Relaxed structures: AtCl3

In AtCl3, a fraction x of the Cl atoms was replaced by Br. Every composition used one cell of 8 atoms with 6 of these sites, and the atoms and the lattice relaxed.

AtCl3 (Cmc21), relaxed in rVV10 (our DFT code):
{"group": "Cmc2_1", "cell": {"a": 6.52, "b": 9.494, "c": 7.965}, "sites": [["At", "4a", 0, 0.1657, 0.0084], ["Cl", "4a", 0, 0.0985, 0.6653], ["Cl", "4a", 0, 0.262, 0.302], ["Cl", "4a", 0, 0.4119, 0.8892]]}

AtCl3 (Cmc21), relaxed in optB88-vdW (VASP):
{"group": "Cmc2_1", "cell": {"a": 6.572, "b": 9.867, "c": 7.695}, "sites": [["At", "4a", 0, 0.1703, 0.0148], ["Cl", "4a", 0, 0.082, 0.6708], ["Cl", "4a", 0, 0.2766, 0.3079], ["Cl", "4a", 0, 0.3984, 0.8713]]}

AtCl3 (Cmc21), relaxed in SCAN+rVV10 (VASP):
{"group": "Cmc2_1", "cell": {"a": 6.497, "b": 9.494, "c": 7.87}, "sites": [["At", "4a", 0, 0.165, 0.0097], ["Cl", "4a", 0, 0.0927, 0.669], ["Cl", "4a", 0, 0.2631, 0.2986], ["Cl", "4a", 0, 0.4052, 0.8876]]}

AtCl3 (Cmc21), relaxed in HSE06+D3(BJ) (our DFT code) (doubtful: it relaxed to a cell whose proportions differ from the given one's by over 8%):
{"group": "Cmc2_1", "cell": {"a": 6.647, "b": 9.969, "c": 7.499}, "sites": [["At", "4a", 0, 0.1725, 0.0165], ["Cl", "4a", 0, 0.073, 0.6758], ["Cl", "4a", 0, 0.2809, 0.3078], ["Cl", "4a", 0, 0.3903, 0.8648]]}

At2BrCl5 (Cm), relaxed in r2SCAN+D3(BJ) (our DFT code) (doubtful: it relaxed to a cell whose proportions differ from the given one's by over 8%):
{"group": "Cm", "cell": {"a": 10.036, "b": 6.687, "c": 7.768, "beta": 91.1}, "sites": [["At", "2a", 0.1754, 0, 0.0151], ["At", "2a", 0.3295, 0.5, 0.5193], ["Br", "2a", 0.4167, 0.5, 0.1659], ["Cl", "2a", 0.0768, 0, 0.6784], ["Cl", "2a", 0.1089, 0.5, 0.3697], ["Cl", "2a", 0.219, 0.5, 0.8006], ["Cl", "2a", 0.2774, 0, 0.3063], ["Cl", "2a", 0.3964, 0, 0.8745]]}

At2BrCl5 (Cm), relaxed in SCAN+rVV10 (VASP):
{"group": "Cm", "cell": {"a": 9.579, "b": 6.55, "c": 7.993, "beta": 91.15}, "sites": [["At", "2a", 0.1688, 0, 0.0084], ["At", "2a", 0.3348, 0.5, 0.5133], ["Br", "2a", 0.4002, 0.5, 0.1622], ["Cl", "2a", 0.093, 0, 0.6709], ["Cl", "2a", 0.0961, 0.5, 0.3873], ["Cl", "2a", 0.2363, 0.5, 0.7967], ["Cl", "2a", 0.2624, 0, 0.2979], ["Cl", "2a", 0.4083, 0, 0.8931]]}

At2BrCl5 (Cm), relaxed in HSE06+D3(BJ) (our DFT code) (doubtful: it relaxed to a cell whose proportions differ from the given one's by over 8%):
{"group": "Cm", "cell": {"a": 9.836, "b": 6.62, "c": 7.781, "beta": 91.12}, "sites": [["At", "2a", 0.1743, 0, 0.0127], ["At", "2a", 0.3303, 0.5, 0.5167], ["Br", "2a", 0.4127, 0.5, 0.1646], ["Cl", "2a", 0.0806, 0, 0.677], ["Cl", "2a", 0.1049, 0.5, 0.3759], ["Cl", "2a", 0.2236, 0.5, 0.7978], ["Cl", "2a", 0.273, 0, 0.3031], ["Cl", "2a", 0.4004, 0, 0.8821]]}

AtBr2Cl (Cmc21), relaxed in optB88-vdW (VASP):
{"group": "Cmc2_1", "cell": {"a": 6.757, "b": 9.724, "c": 8.188}, "sites": [["At", "4a", 0, 0.1721, 0.0076], ["Br", "4a", 0, 0.1066, 0.6637], ["Br", "4a", 0, 0.4293, 0.8917], ["Cl", "4a", 0, 0.2566, 0.3019]]}

AtBr2Cl (Cmc21), relaxed in SCAN+rVV10 (VASP):
{"group": "Cmc2_1", "cell": {"a": 6.7, "b": 9.829, "c": 8.086}, "sites": [["At", "4a", 0, 0.1729, 0.01], ["Br", "4a", 0, 0.0967, 0.6677], ["Br", "4a", 0, 0.4216, 0.8878], ["Cl", "4a", 0, 0.2635, 0.2993]]}

AtBr2Cl (Cmc21), relaxed in HSE06+D3(BJ) (our DFT code):
{"group": "Cmc2_1", "cell": {"a": 6.707, "b": 9.856, "c": 7.976}, "sites": [["At", "4a", 0, 0.174, 0.011], ["Br", "4a", 0, 0.0949, 0.6682], ["Br", "4a", 0, 0.4178, 0.8854], ["Cl", "4a", 0, 0.2647, 0.3003]]}

AtBr2Cl (Cmc21), relaxed in LDA (CP2K):
{"group": "Cmc2_1", "cell": {"a": 6.645, "b": 9.083, "c": 8.191}, "sites": [["At", "4a", 0, 0.1724, 0.9997], ["Br", "4a", 0, 0.1303, 0.6543], ["Br", "4a", 0, 0.4548, 0.9031], ["Cl", "4a", 0, 0.2374, 0.3078]]}

At2Br5Cl (Cm), relaxed in SCAN+rVV10 (VASP):
{"group": "Cm", "cell": {"a": 9.74, "b": 6.856, "c": 8.239, "beta": 90.93}, "sites": [["At", "2a", 0.1706, 0, 0.9951], ["At", "2a", 0.3302, 0.5, 0.4919], ["Br", "2a", 0.0769, 0.5, 0.6034], ["Br", "2a", 0.101, 0, 0.333], ["Br", "2a", 0.2603, 0, 0.6923], ["Br", "2a", 0.396, 0.5, 0.8346], ["Br", "2a", 0.4234, 0, 0.1158], ["Cl", "2a", 0.2417, 0.5, 0.2041]]}

At2Br5Cl (Cm), relaxed in HSE06+D3(BJ) (our DFT code) (doubtful: it relaxed to a cell whose proportions differ from the given one's by over 8%):
{"group": "Cm", "cell": {"a": 10.112, "b": 6.82, "c": 7.955, "beta": 91.09}, "sites": [["At", "2a", 0.1745, 0, 0.99], ["At", "2a", 0.3253, 0.5, 0.4838], ["Br", "2a", 0.0832, 0, 0.329], ["Br", "2a", 0.0905, 0.5, 0.6158], ["Br", "2a", 0.2773, 0, 0.6915], ["Br", "2a", 0.4082, 0, 0.1352], ["Br", "2a", 0.4126, 0.5, 0.8283], ["Cl", "2a", 0.2283, 0.5, 0.1965]]}

AtBr3 (Cmc21), relaxed in rVV10 (our DFT code):
{"group": "Cmc2_1", "cell": {"a": 7.048, "b": 9.383, "c": 8.571}, "sites": [["At", "4a", 0, 0.1695, 0.9948], ["Br", "4a", 0, 0.1284, 0.6569], ["Br", "4a", 0, 0.2386, 0.3084], ["Br", "4a", 0, 0.4463, 0.9048]]}

AtBr3 (Cmc21), relaxed in SCAN+rVV10 (VASP):
{"group": "Cmc2_1", "cell": {"a": 7.006, "b": 9.463, "c": 8.435}, "sites": [["At", "4a", 0, 0.1656, 0.9993], ["Br", "4a", 0, 0.1181, 0.6608], ["Br", "4a", 0, 0.2458, 0.3036], ["Br", "4a", 0, 0.4313, 0.9013]]}

AtBr3 (Cmc21), relaxed in HSE06+D3(BJ) (our DFT code) (doubtful: it relaxed to a cell whose proportions differ from the given one's by over 8%):
{"group": "Cmc2_1", "cell": {"a": 6.896, "b": 9.834, "c": 8.227}, "sites": [["At", "4a", 0, 0.1697, 0.007], ["Br", "4a", 0, 0.097, 0.6675], ["Br", "4a", 0, 0.2644, 0.3042], ["Br", "4a", 0, 0.4158, 0.8863]]}

AtBr3 (Cmc21), relaxed in LDA (CP2K):
{"group": "Cmc2_1", "cell": {"a": 6.877, "b": 9.122, "c": 8.441}, "sites": [["At", "4a", 0, 0.1708, 0.9931], ["Br", "4a", 0, 0.1333, 0.6547], ["Br", "4a", 0, 0.234, 0.3139], ["Br", "4a", 0, 0.4553, 0.9033]]}
